Relaxed surfaces of Sr2Nb5O9 (P4/mmm)

Miller indices refer to the conventional cell with roughly a = 4.1 Å, c = 12.0 Å. A slab's termination, or an adsorbate's site, needn't be the most stable one. Unless it was free, the lattice is the bulk crystal's, which may come from another functional.

A (100) slab (15 Nb, 27 O and 6 Sr atoms), relaxed in r2SCAN with the first 16 atoms held:
48
Lattice="4.1505 0 0 0 12.038 0 0 0 25.7762" pbc="T T F"
O 2.075 0 11.85
Sr 0 2.042 11.85
O 2.075 3.883 11.85
O 0 6.019 11.85
Nb 2.075 6.019 11.85
O 2.075 8.155 11.85
Sr 0 9.996 11.85
O 0 0 13.926
Nb 2.075 0 13.926
O 2.075 1.941 13.926
O 0 3.883 13.926
Nb 2.075 4.036 13.926
Nb 0 6.019 13.926
Nb 2.075 8.002 13.926
O 0 8.155 13.926
O 2.075 10.097 13.926
O 0 6.019 7.601
O 2.075 3.852 7.708
Nb 2.075 6.019 7.724
O 2.075 8.186 7.708
O 2.075 0 7.832
Sr 0 2.153 7.997
Sr 0 9.885 7.997
Nb 2.075 0 9.746
Nb 2.075 4.081 9.72
Nb 0 6.019 9.679
Nb 2.075 7.957 9.72
O 0 0 9.809
O 2.075 1.959 9.798
O 0 3.89 9.807
O 0 8.148 9.807
O 2.075 10.079 9.798
O 2.075 0 15.92
Sr 0 2.095 16.115
O 2.075 3.895 16.063
O 0 6.019 16.062
Nb 2.075 6.019 16.129
O 2.075 8.143 16.063
Sr 0 9.943 16.115
O 0 0 17.792
Nb 2.075 0 17.805
O 2.075 1.927 17.956
O 2.075 10.111 17.956
Nb 2.075 4.045 18.079
Nb 0 6.019 18.085
Nb 2.075 7.993 18.079
O 0 3.936 18.297
O 0 8.102 18.297

A (001) slab (10 Nb, 18 O and 4 Sr atoms), relaxed in r2SCAN with the first 16 atoms held:
32
Lattice="4.1505 0 0 0 8.301 0 0 0 27.438" pbc="T T F"
O 2.075 2.075 11.683
O 2.075 6.226 11.683
Sr 0 0 11.785
Sr 0 4.15 11.785
O 2.075 0 13.625
O 0 2.075 13.625
O 2.075 4.15 13.625
O 0 6.226 13.625
Nb 2.075 2.075 13.778
Nb 2.075 6.226 13.778
O 0 0 15.761
Nb 2.075 0 15.761
Nb 0 2.075 15.761
O 0 4.15 15.761
Nb 2.075 4.15 15.761
Nb 0 6.226 15.761
O 2.075 1.585 7.917
O 2.075 6.716 7.917
Sr 0 0 8.017
Nb 2.075 2.114 9.66
Nb 2.075 6.187 9.66
O 0 2.013 9.815
O 2.075 4.15 9.79
O 0 6.288 9.815
O 2.075 0 10.043
Nb 2.075 2.003 17.788
Nb 2.075 6.297 17.788
O 2.075 0 17.873
O 0 2.149 17.886
O 2.075 4.15 17.893
O 0 6.152 17.886
Sr 0 4.15 19.389

A (102) slab (15 Nb, 27 O and 6 Sr atoms), relaxed in r2SCAN with the first 19 atoms held:
48
Lattice="4.1505 0 0 0 14.6225 0 0 0 26.8632" pbc="T T F"
Nb 2.075 5.409 11.747
O 2.075 12.686 11.723
O 0 5.535 11.834
O 0 2.599 12.329
Nb 2.075 2.599 12.329
O 2.075 9.91 12.329
O 0 14.285 12.825
O 2.075 7.134 12.936
Nb 2.075 14.411 12.912
O 2.075 4.357 13.542
Sr 0 11.592 13.489
Nb 0 1.421 14.038
O 0 8.732 14.038
Nb 2.075 8.732 14.038
O 2.075 13.107 14.534
Sr 0 5.873 14.587
O 2.075 10.33 15.14
Nb 2.075 3.053 15.164
O 0 3.179 15.25
O 2.075 3.271 7.748
O 0 5.068 8.924
Nb 2.075 4.92 8.976
Nb 2.075 2.225 9.269
O 0 1.95 9.466
O 2.075 9.517 9.546
O 2.075 6.64 10.112
Sr 0 8.017 10.445
Sr 0 14.071 10.397
Nb 0 3.81 10.548
Nb 2.075 10.886 10.736
O 0 11.112 10.757
O 2.075 0.822 11.119
O 2.075 7.54 15.593
O 0 0.193 15.753
Nb 2.075 0.193 15.844
O 2.075 4.849 16.194
Nb 2.075 12.114 16.348
O 0 11.736 16.551
Sr 0 9.01 16.78
O 2.075 1.97 17.088
O 0 6.449 17.23
Nb 0 13.655 17.411
Nb 2.075 6.495 17.491
Sr 0 3.968 17.824
O 2.075 8.254 18.094
Nb 2.075 0.51 18.497
O 2.075 5.176 18.791
O 0 0.475 18.888

A (201) slab (25 Nb, 45 O and 10 Sr atoms), relaxed in r2SCAN with the first 32 atoms held:
80
Lattice="4.1505 0 0 0 24.4311 0 0 0 26.6638" pbc="T T F"
O 0 11.51 11.443
Nb 2.075 11.51 11.443
O 2.075 23.726 11.443
Sr 0 1.307 11.79
O 2.075 13.423 11.773
O 2.075 3.121 12.103
O 0 15.337 12.103
Nb 2.075 15.488 12.129
O 0 5.226 12.466
Nb 2.075 5.226 12.466
Nb 0 17.442 12.466
O 2.075 7.331 12.829
Nb 2.075 19.396 12.803
O 0 19.547 12.829
Sr 0 9.145 13.141
O 2.075 21.461 13.159
O 2.075 11.158 13.488
O 0 23.373 13.488
Nb 2.075 23.373 13.488
O 2.075 0.855 13.818
Sr 0 13.17 13.835
O 0 2.769 14.148
O 2.075 14.984 14.148
Nb 2.075 2.92 14.174
Nb 0 4.874 14.511
O 0 17.089 14.511
Nb 2.075 17.089 14.511
Nb 2.075 6.828 14.848
O 0 6.979 14.874
O 2.075 19.194 14.874
O 2.075 8.893 15.204
Sr 0 21.008 15.186
Sr 0 2.288 7.929
O 2.075 3.926 7.962
O 0 5.999 8.292
Nb 2.075 5.992 8.413
O 2.075 8.095 8.77
O 2.075 22.284 8.977
O 2.075 1.53 9.167
Sr 0 9.735 9.346
O 2.075 11.808 9.54
Nb 2.075 23.982 9.592
O 0 24.204 9.582
Nb 2.075 3.687 9.969
Sr 0 13.925 10.045
O 0 3.472 10.062
O 2.075 15.622 10.084
Nb 0 5.604 10.332
O 0 17.789 10.392
Nb 2.075 17.705 10.509
Sr 0 21.169 10.529
Nb 2.075 7.513 10.714
O 0 7.674 10.821
O 2.075 19.793 10.784
O 2.075 9.572 11.145
O 0 10.792 15.386
O 2.075 23.051 15.451
Nb 2.075 10.901 15.632
O 2.075 12.807 15.7
Sr 0 0.627 15.983
Nb 2.075 14.831 16.162
O 2.075 2.442 16.252
O 0 14.686 16.355
Nb 0 16.764 16.491
O 0 4.486 16.6
Nb 2.075 4.524 16.68
Nb 2.075 18.698 16.83
Sr 0 8.716 16.925
O 0 18.776 17.049
O 2.075 6.656 17.074
O 2.075 20.793 17.108
O 0 22.721 17.289
Nb 2.075 22.708 17.304
O 2.075 10.267 17.358
O 2.075 0.158 17.786
Nb 2.075 2.202 18.259
O 0 2.048 18.434
Nb 0 4.12 18.584
Nb 2.075 5.932 18.954
O 0 6.061 19.331

A (001) slab (5 Nb, 9 O and 2 Sr atoms), relaxed in r2SCAN with the first 5 atoms held:
16
Lattice="4.1505 0 0 0 4.1505 0 0 0 25.5972" pbc="T T F"
O 2.075 2.075 11.683
Sr 0 0 11.785
O 2.075 0 13.625
O 0 2.075 13.625
Nb 2.075 2.075 13.778
O 2.075 2.075 7.772
Sr 0 0 8.073
O 2.075 0 9.714
O 0 2.075 9.714
Nb 2.075 2.075 9.716
O 0 0 15.724
Nb 2.075 0 15.798
Nb 0 2.075 15.798
Nb 2.075 2.075 17.756
O 2.075 0 17.85
O 0 2.075 17.85

A (203) slab (30 Nb, 54 O and 12 Sr atoms), relaxed in r2SCAN with the first 39 atoms held:
96
Lattice="4.1505 0 0 0 27.1052 0 0 0 28.4223" pbc="T T F"
O 2.075 11.463 12.338
Nb 0 2.486 12.368
Sr 0 6.972 12.351
O 0 16.039 12.368
Nb 2.075 16.039 12.368
O 2.075 20.615 12.398
Sr 0 25.106 12.384
O 0 13.188 13.23
O 2.075 26.741 13.23
Nb 2.075 4.248 13.279
O 0 4.384 13.349
O 2.075 8.786 13.29
Nb 2.075 13.324 13.3
O 2.075 17.936 13.349
O 0 22.339 13.29
Nb 2.075 22.339 13.29
O 0 1.533 14.211
Nb 2.075 1.533 14.211
O 2.075 6.109 14.241
Sr 0 10.6 14.228
Nb 0 15.086 14.211
Sr 0 19.571 14.195
O 2.075 24.063 14.181
O 0 7.833 15.133
Nb 2.075 7.833 15.133
O 2.075 12.235 15.073
Nb 2.075 16.847 15.122
O 2.075 21.385 15.133
O 0 25.788 15.073
Nb 2.075 25.924 15.144
O 2.075 3.43 15.192
O 0 16.983 15.192
Sr 0 5.065 16.038
O 2.075 9.557 16.024
Nb 0 0.58 16.054
O 0 14.132 16.054
Nb 2.075 14.132 16.054
O 2.075 18.708 16.084
Sr 0 23.199 16.071
O 0 2.724 7.407
Nb 2.075 2.741 7.802
O 2.075 25.272 8.132
Nb 0 4.363 8.695
Sr 0 26.603 8.922
O 2.075 22.297 9.214
O 0 15.42 9.313
O 2.075 1.49 9.388
O 0 6.294 9.443
Nb 2.075 6.097 9.601
Nb 2.075 24.125 9.585
Nb 2.075 15.446 9.716
O 0 24.195 9.836
O 2.075 10.78 9.886
Nb 2.075 3.418 10.394
O 0 3.439 10.484
Nb 0 17.021 10.61
Sr 0 21.704 10.582
O 2.075 7.853 10.692
Sr 0 12.112 10.747
O 2.075 25.881 10.692
O 0 19.033 11.206
Nb 2.075 9.654 11.349
O 2.075 14.171 11.268
O 0 0.602 11.352
O 2.075 5.265 11.422
Nb 2.075 18.674 11.435
Nb 2.075 0.695 11.467
O 0 9.693 11.584
O 2.075 23.318 11.604
O 2.075 6.57 16.792
O 0 20.387 16.825
O 2.075 24.888 16.849
O 0 11.304 16.934
Nb 2.075 20.604 16.874
Nb 2.075 11.394 17.027
O 2.075 16.042 17.036
Nb 2.075 2.276 17.062
O 0 2.515 17.054
Sr 0 17.511 17.578
O 2.075 22.122 17.807
Nb 2.075 26.704 17.79
O 0 26.705 17.904
Nb 0 13.16 17.986
O 0 5.863 18.544
Nb 2.075 6.011 18.6
Sr 0 8.994 18.664
O 2.075 4.038 18.777
O 2.075 10.375 18.795
O 0 15.137 18.817
O 2.075 1.401 18.898
Nb 2.075 14.889 19.034
Sr 0 2.825 19.47
O 2.075 7.527 19.603
Nb 2.075 12.262 19.693
O 0 12.109 19.761
O 2.075 14.044 20.688

A (101) slab (15 Nb, 27 O and 6 Sr atoms), relaxed in r2SCAN with the first 21 atoms held:
48
Lattice="4.1505 0 0 0 12.7334 0 0 0 27.8677" pbc="T T F"
O 0 1.642 11.624
Nb 2.075 1.786 11.674
Sr 0 8.097 11.654
Nb 0 3.661 12.32
O 2.075 10.028 12.32
Nb 2.075 5.536 12.966
O 0 5.68 13.016
Sr 0 11.958 12.986
O 2.075 0.965 13.586
O 2.075 7.516 13.649
O 0 2.985 14.282
Nb 2.075 2.985 14.282
O 0 9.351 14.282
Nb 2.075 9.351 14.282
O 2.075 11.186 14.915
O 2.075 5.004 14.978
O 0 0.289 15.548
Nb 2.075 0.433 15.598
Sr 0 6.744 15.578
Nb 0 2.308 16.244
O 2.075 8.675 16.244
O 0 3.127 7.465
Nb 2.075 3.155 7.773
Nb 0 4.989 8.402
O 0 7.026 8.837
Nb 2.075 6.855 9.016
Sr 0 0.551 9.353
O 2.075 2.322 9.588
O 2.075 8.816 9.794
Nb 2.075 4.378 10.242
O 0 4.339 10.314
Nb 2.075 10.572 10.463
O 0 10.726 10.466
O 2.075 12.554 10.821
O 2.075 6.359 10.988
Nb 2.075 4.239 16.94
O 0 4.347 16.87
O 2.075 6.175 17.319
Sr 0 10.704 17.432
O 2.075 12.434 17.49
Nb 2.075 1.626 18.087
O 0 7.936 18.05
O 0 1.64 18.203
Nb 2.075 8.073 18.29
O 2.075 9.844 18.721
O 2.075 3.684 18.797
Sr 0 5.648 19.271
O 2.075 6.992 19.809

A (212) slab (30 Nb, 54 O and 12 Sr atoms), relaxed in r2SCAN with the first 41 atoms held:
96
Lattice="9.2808 0 0 1.8562 12.5974 0 0 0 26.6474" pbc="T T F"
O 6.497 0.607 11.235
Nb 2.784 6.865 11.247
O 7.425 6.719 11.293
O 4.64 2.735 11.55
O 5.568 9.034 11.55
Nb 10.209 9.034 11.55
O 3.712 11.348 11.807
O 2.784 4.863 11.865
Nb 8.353 11.202 11.852
Sr 9.281 0.783 12.152
O 10.209 6.993 12.179
Nb 2.784 3.008 12.437
O 7.425 3.008 12.437
Nb 3.712 9.307 12.437
Sr 5.568 5.234 12.722
O 6.497 11.622 12.694
O 2.784 1.154 13.009
Nb 8.353 7.412 13.021
O 3.712 7.266 13.066
O 0.928 3.282 13.324
O 1.856 9.581 13.324
Nb 6.497 9.581 13.324
O 8.353 5.41 13.639
Nb 4.64 11.749 13.626
O 9.281 11.895 13.581
Sr 5.568 1.33 13.926
O 6.497 7.54 13.953
O 3.712 3.555 14.211
Nb 8.353 3.555 14.211
Nb 9.281 9.854 14.211
Sr 1.856 5.78 14.496
O 2.784 12.169 14.468
O 8.353 1.701 14.783
O 9.281 7.813 14.84
Nb 4.64 7.959 14.795
O 6.497 3.829 15.097
Nb 2.784 10.128 15.097
O 7.425 10.128 15.097
O 4.64 5.957 15.412
Nb 10.209 12.296 15.4
O 5.568 12.442 15.355
O 7.602 5.802 7.735
O 3.61 7.924 7.981
Nb 8.299 7.809 8.095
O 1 3.65 8.265
Nb 9.504 5.598 8.285
O 1.693 10.211 8.381
Nb 1.87 8.215 8.798
Sr 9.305 11.974 8.776
O 7.781 1.838 8.921
O 5.021 1.868 9.155
Nb 0.375 2.085 9.21
O 4.577 10.428 9.304
Sr 3.52 4.004 9.414
Nb 6.708 6.253 9.492
O 0.673 0.206 9.584
O 1.695 6.124 9.568
Nb 4.59 8.397 9.574
O 9.236 8.598 9.715
Nb 2.78 10.648 9.992
O 6.447 4.263 10.069
O 7.47 10.835 10.091
O 4.664 6.399 10.346
Sr 5.6 12.571 10.345
Nb 6.333 2.371 10.388
Nb 7.408 8.81 10.637
O 1.821 2.504 10.671
O 10.209 11.068 10.988
Sr 9.209 4.669 11.338
Sr 1.941 1.928 15.373
O 2.75 8.074 15.659
O 9.55 3.985 15.832
Nb 4.638 4.121 16.105
Nb 5.518 10.352 16.06
O 6.491 0.167 16.24
O 4.743 2.178 16.531
Sr 7.273 6.545 16.556
O 5.44 8.365 16.615
Nb 10.171 8.538 16.7
O 2.83 4.399 16.812
Nb 8.353 10.73 16.822
O 3.744 10.694 16.895
O 0.222 0.373 17.044
Nb 4.486 0.224 17.174
Sr 7.246 2.573 17.279
O 1.112 6.41 17.279
O 8.369 8.728 17.378
Nb 0.825 4.522 17.557
O 5.556 4.775 17.579
Sr 3.627 6.901 17.717
Nb 1.987 10.847 17.786
O 8.388 4.651 18.142
O 2.071 8.946 18.283
Nb 1.597 0.836 18.352
O 1.161 2.703 18.392
O 3.394 0.297 18.761

A (213) slab (35 Nb, 63 O and 14 Sr atoms), relaxed in r2SCAN with the first 48 atoms held:
112
Lattice="9.2808 0 0 -1.8562 13.2635 0 0 0 28.0618" pbc="T T F"
O 7.425 0.762 11.83
Nb 2.784 0.623 11.894
Sr 5.568 2.822 11.899
O 3.712 5.065 11.884
Nb 8.353 5.065 11.884
Sr 1.856 7.308 11.869
O 0 9.369 11.939
Nb 4.64 9.508 11.874
Nb 2.784 11.697 11.884
O 7.425 11.697 11.884
O 0.928 1.151 12.672
O 8.353 3.304 12.699
O 6.497 5.455 12.727
Nb 5.568 12.087 12.727
O 4.64 7.606 12.754
O 2.784 9.758 12.781
O 3.712 1.541 13.514
Nb 8.353 1.402 13.579
Sr 1.856 3.601 13.584
O 0 5.845 13.569
Nb 4.64 5.845 13.569
Sr 7.425 8.088 13.554
O 5.568 10.148 13.623
Nb 0.928 10.287 13.559
Nb -0.928 12.476 13.569
O 3.712 12.476 13.569
O 6.497 1.931 14.357
O 4.64 4.083 14.384
O 2.784 6.234 14.411
O 0.928 8.385 14.439
Nb 1.856 12.866 14.411
O -0.928 10.538 14.466
O 0 2.32 15.199
Sr 3.712 8.867 15.238
Nb 6.497 11.066 15.244
Nb 4.64 2.181 15.263
Sr 7.425 4.381 15.269
Nb 0.928 6.624 15.253
O 5.568 6.624 15.253
O 1.856 10.927 15.308
O 0 13.256 15.253
Nb 4.64 13.256 15.253
O 2.784 2.71 16.041
Nb 0 0.382 16.096
O 0.928 4.862 16.068
O -0.928 7.013 16.096
O 6.497 9.165 16.123
O 4.64 11.317 16.15
O 7.316 4.394 7.461
O 0.19 7.989 8.371
O 3.562 12.4 8.53
Sr -0.008 5.455 8.609
Nb 0.727 10.136 8.562
Sr 3.748 0.956 8.823
Nb 6.338 3.608 8.755
O 1.553 3.396 8.873
Nb 2.153 8.109 8.888
O 6.306 1.76 9.053
O 4.58 4.202 9.23
Nb 3.63 10.563 9.326
O 2.385 6.085 9.383
O 6.534 12.775 9.433
Nb -0.699 8.708 10.126
O 1.803 11.072 10.085
Nb 4.705 12.992 10.061
O 1.93 0.04 10.167
Sr 0.08 1.673 10.232
Nb 2.633 4.269 10.158
Nb 6.497 10.852 10.203
O 7.323 4.149 10.27
O 3.576 8.54 10.258
Sr 5.425 6.628 10.485
O 8.278 6.655 10.726
O 4.685 0.366 11.022
O 3.002 2.551 11.019
Nb 0.006 11.361 11.029
O 6.533 8.899 11.098
O 0.961 4.653 11.193
Sr 3.768 5.183 16.619
O 5.599 3.095 16.823
O 2.055 7.285 16.819
Nb 2.792 0.837 17.014
O 7.42 0.782 16.961
Nb 0.922 2.978 17.012
Sr -0.178 9.644 17.001
O 7.427 11.688 17.003
Nb 2.746 11.842 16.993
Nb 6.447 7.459 17.057
O 6.638 5.555 17.654
O 4.642 7.692 17.664
O 0.871 12.075 17.736
Nb 5.501 1.121 17.846
O 8.324 3.524 17.82
O 2.986 9.825 17.872
O 7.463 8.161 18.427
Nb 6.33 3.748 18.546
O 2.055 3.904 18.49
Sr -0.203 6.095 18.452
Nb 2.69 8.022 18.451
Sr 5.496 10.882 18.515
O 3.729 12.529 18.563
O 3.768 1.674 18.672
Nb 8.422 1.613 18.795
Nb -0.817 12.724 18.763
O 0.995 8.205 19.063
O 6.615 12.919 19.374
O 3.086 6.312 19.488
Nb 1.833 1.977 19.587
Nb 3.538 4.46 19.691
O 5.359 4.046 20.169
O 1.967 0.147 20.27
O 0.06 2.422 20.284

A (211) slab (30 Nb, 54 O and 12 Sr atoms), relaxed in r2SCAN with the first 37 atoms held:
96
Lattice="9.2808 0 0 -3.7123 12.1802 0 0 0 26.1406" pbc="T T F"
O 5.568 4.828 11.103
Nb 0.928 4.979 11.079
Sr 3.712 11.01 11.088
O 0.928 2.908 11.399
O -0.928 9.191 11.369
Nb 0.928 0.99 11.694
O 5.568 0.99 11.694
Nb -0.928 7.08 11.694
O 3.712 7.08 11.694
O -0.928 4.969 12.02
O -2.784 11.252 11.99
Sr 3.712 3.15 12.3
Nb -2.784 9.181 12.31
O 1.856 9.333 12.286
O 8.353 1.131 12.612
Nb 1.856 7.222 12.612
O 1.856 5.111 12.937
Nb 6.497 5.262 12.914
Sr 0 11.293 12.923
O 6.497 3.191 13.233
O 4.64 9.474 13.203
O 1.856 1.273 13.529
Nb 6.497 1.273 13.529
O 0 7.363 13.529
Nb 4.64 7.363 13.529
O 2.784 11.535 13.825
O 4.64 5.252 13.854
Sr 0 3.433 14.135
Nb 2.784 9.464 14.144
O -1.856 9.615 14.121
O 4.64 1.414 14.446
Nb -1.856 7.504 14.446
Nb 2.784 5.545 14.748
O 7.425 5.393 14.772
Sr 5.568 11.576 14.757
O 0.928 9.757 15.038
O 2.784 3.474 15.068
O -0.163 1.498 7.242
O 5.868 8.133 7.197
O 5.757 4.745 7.698
O 1.774 6.4 8.025
Nb 6.447 6.519 8.08
Nb 8.245 0.35 8.3
O 4.923 10.698 8.284
O 3.258 0.561 8.45
Sr 1.605 2.584 8.714
O -0.144 8.621 8.743
Nb 4.687 8.582 8.685
Nb 0.055 6.56 8.885
O 6.496 0.677 9.002
Sr -1.567 10.559 9.141
O -0.061 4.503 9.346
Nb 4.66 4.74 9.29
O 2.811 8.887 9.53
O 4.645 2.709 9.726
Nb 2.732 6.764 9.692
Nb 4.498 0.746 9.815
O -1.86 6.742 9.846
O -0.058 0.783 9.883
O 2.749 4.656 10.134
O 0.864 11.011 10.223
Nb 0.937 8.87 10.387
O 5.595 9.066 10.43
Sr 7.344 2.902 10.62
Nb 5.506 6.933 10.703
O 2.823 0.928 10.989
O 7.669 1.403 15.258
Nb 2.753 1.574 15.358
Nb 0.895 7.649 15.435
O 5.553 7.68 15.405
O 0.903 5.526 15.637
O -0.822 11.796 15.621
Nb -0.888 9.727 16.011
O 3.602 9.964 16.035
O 0.917 1.529 16.158
Sr 5.478 3.994 16.171
Nb 3.642 7.774 16.342
Sr 1.624 11.967 16.435
O 3.604 5.671 16.609
O -2.775 10.136 16.693
Nb -0.859 5.839 16.801
Nb 8.208 1.783 17.073
O -0.597 3.629 17.112
O 3.396 1.82 17.184
O 1.853 7.98 17.223
Nb 6.505 7.902 17.276
O 6.56 5.896 17.396
O 6.442 1.885 17.518
Sr 1.873 4.162 17.548
Nb 4.782 10.269 17.693
O 0.006 10.216 17.779
O 8.763 0.228 18.097
Nb 0.05 8.111 18.076
Sr -1.689 12.105 18.051
O 0.266 6.071 18.388
Nb 4.814 8.438 19.118

A (214) slab (35 Nb, 63 O and 14 Sr atoms), relaxed in r2SCAN with the first 45 atoms held:
112
Lattice="9.2808 0 0 3.7123 14.1435 0 0 0 27.1215" pbc="T T F"
O 0.928 1.758 11.42
Nb 2.784 8.794 11.442
O 7.425 8.664 11.522
O 6.497 13.762 11.65
Sr 9.281 6.61 11.699
O 1.856 4.385 11.981
Nb 6.497 4.385 11.981
Nb 3.712 11.456 11.981
Sr 3.712 2.159 12.263
O 10.209 9.151 12.312
O 5.568 0.105 12.44
O 2.784 7.011 12.542
Nb 4.64 14.119 12.52
O 4.64 4.872 12.771
Nb 6.497 11.944 12.771
O 11.137 11.944 12.771
O 6.497 2.733 13
Nb 8.353 9.769 13.022
O 3.712 9.638 13.102
O 8.353 0.593 13.229
Sr 5.568 7.585 13.279
Nb 2.784 5.359 13.561
O 7.425 5.359 13.561
Nb 9.281 12.431 13.561
Sr 9.281 3.134 13.843
O 6.497 10.126 13.892
O 1.856 1.08 14.019
Nb 6.497 0.95 14.1
O 8.353 7.986 14.122
O 10.209 5.846 14.351
O 7.425 12.918 14.351
Nb 12.065 12.918 14.351
O 2.784 3.707 14.58
Nb 4.64 10.743 14.602
O 9.281 10.613 14.682
O 4.64 1.567 14.809
Sr 11.137 8.559 14.858
O 3.712 6.334 15.141
Nb 8.353 6.334 15.141
Nb 5.568 13.405 15.141
Sr 5.568 4.108 15.423
O 12.065 11.1 15.472
O 7.425 2.054 15.599
Nb 2.784 1.924 15.68
O 4.64 8.96 15.702
O 11.076 11.23 7.8
O 3.717 8.922 8.102
O 6.326 2.14 8.336
O 7.482 7.082 8.296
O 4.826 4.457 8.429
Sr 7.432 4.439 8.543
Nb 11.239 9.493 8.689
O 4.54 11.782 8.659
Nb 9.38 7.336 8.815
O 9.142 2.589 9.032
Nb 4.744 2.681 9.033
Nb 11.968 12.088 9.248
Sr 5.683 13.893 9.244
O 9.727 5.494 9.282
O 7.434 12.228 9.422
O 9.278 9.78 9.545
Nb 4.623 9.929 9.495
O 2.67 3.208 9.631
O 4.25 0.896 9.835
Nb 6.591 7.823 9.865
O 11 7.719 10.005
Sr 3.482 5.71 10.086
O 10.261 12.84 10.158
Nb 7.519 10.434 10.319
Nb 0.887 3.337 10.351
Sr 7.452 1.187 10.641
O 5.498 3.207 10.693
O 4.665 8.127 10.705
O 3.712 13.299 10.849
O 6.457 6.002 10.882
Nb 8.369 13.158 10.875
Nb 10.225 10.907 11.113
O 5.595 10.949 11.172
O 8.33 3.929 11.252
O 6.49 6.832 15.759
O 3.72 13.913 15.954
Nb 8.35 13.927 15.981
Sr 7.287 9.679 16.315
O 5.553 11.602 16.287
Nb 10.143 11.74 16.257
O 0.896 2.633 16.383
O 8.442 4.897 16.479
O 9.377 7.444 16.628
Nb 7.405 0.182 16.749
Sr 2.014 4.958 16.709
Nb 4.812 7.327 16.773
O 8.259 12.053 16.994
O 3.848 3.11 17.175
Nb 8.129 2.922 17.309
Nb 0.924 0.798 17.474
O 10.404 9.927 17.52
O 2.871 7.494 17.622
O 5.608 0.604 17.655
O 5.079 5.598 17.695
O 11.178 12.582 17.719
Sr 3.652 11.024 17.868
O 5.936 8.248 17.977
Nb 6.516 12.878 17.959
Nb 10.396 8.141 18.062
Nb 3.812 1.22 18.353
Nb 5.285 3.679 18.495
Sr 7.468 6.314 18.471
O 4.675 13.149 18.506
O 7.256 3.825 18.977
Nb 6.686 1.687 19.057
O 9.453 7.48 19.447
O 7.351 13.772 19.453

A (212) slab (30 Nb, 54 O and 12 Sr atoms), relaxed in r2SCAN with the first 36 atoms held:
96
Lattice="9.2808 0 0 1.8562 12.5974 0 0 0 26.6718" pbc="T T F"
Nb 6.497 10.108 11.55
O 1.856 10.254 11.505
O 0.928 3.769 11.562
Sr 9.281 12.287 11.849
O 8.353 5.899 11.877
Nb 0.928 1.914 12.134
O 5.568 1.914 12.134
Nb 1.856 8.213 12.134
Sr 3.712 4.14 12.419
O 4.64 10.528 12.392
O 0.928 0.06 12.706
Nb 6.497 6.318 12.719
O 1.856 6.172 12.764
O 8.353 2.188 13.021
Nb 4.64 8.487 13.021
O 9.281 8.487 13.021
O 6.497 4.316 13.336
Nb 2.784 10.655 13.324
O 7.425 10.801 13.279
Sr 3.712 0.236 13.623
O 4.64 6.446 13.651
O 1.856 2.461 13.908
Nb 6.497 2.461 13.908
Nb 7.425 8.76 13.908
Sr 9.281 4.687 14.193
O 10.209 11.075 14.165
O 6.497 0.607 14.48
O 7.425 6.719 14.537
Nb 2.784 6.865 14.492
O 4.64 2.735 14.795
O 5.568 9.034 14.795
Nb 10.209 9.034 14.795
O 2.784 4.863 15.11
Nb 8.353 11.202 15.097
O 3.712 11.348 15.052
Sr 9.281 0.783 15.397
O 9.066 9.004 7.983
O 8.24 2.489 8.13
O 1.018 0.625 8.378
Sr 7.465 10.939 8.422
Nb 9.154 7.08 8.666
O 3.954 0.262 8.792
Nb 8.532 0.833 8.799
Sr 1.642 3.016 8.95
O 2.74 9.359 8.882
O 9.819 11.555 8.868
O 9.305 5.077 9.189
O 4.404 3.161 9.376
Nb 4.474 5.106 9.449
O 7.38 7.355 9.427
Nb 2.801 7.471 9.471
Nb 10.166 9.502 9.554
O 6.472 1.084 9.708
O 5.695 9.7 9.722
Sr 3.865 11.465 9.882
O 2.731 5.325 10.099
Nb 4.648 1.209 10.195
Nb 5.634 7.741 10.303
O 9.014 1.379 10.586
Sr 7.539 3.511 10.601
O 8.373 9.977 10.637
O 5.652 5.576 10.906
Nb 0.879 5.795 10.887
O 2.664 1.692 11.095
O 3.726 7.925 11.214
Nb 8.37 7.934 11.208
O 6.484 12.162 11.214
O 10.216 7.012 15.419
O 7.351 3.024 15.709
Nb 3.762 9.34 15.724
Sr 5.657 5.149 15.824
Nb 2.881 3.117 15.978
O 6.48 11.734 16.016
O 2.676 1.222 16.337
O 3.734 7.228 16.317
Nb 8.346 7.458 16.321
O 1.885 9.407 16.626
O 8.464 5.317 16.751
Nb 6.499 9.746 16.757
O 9.469 11.898 16.81
Sr 5.662 1.391 16.887
Nb 4.384 11.788 16.948
O 4.237 3.511 17.191
Nb 8.888 3.486 17.15
O 6.511 7.596 17.192
O 1.466 3.759 17.422
Nb 9.259 9.887 17.578
O 8.551 1.671 17.765
Sr 1.747 6.253 17.813
Nb 4.681 7.918 17.919
O 9.302 7.888 17.985
Nb 10.887 12.325 18.245
Nb 2.894 9.97 18.308
O 7.511 10.186 18.36
O 3.466 12.002 18.758
O 3.185 8.019 19.113
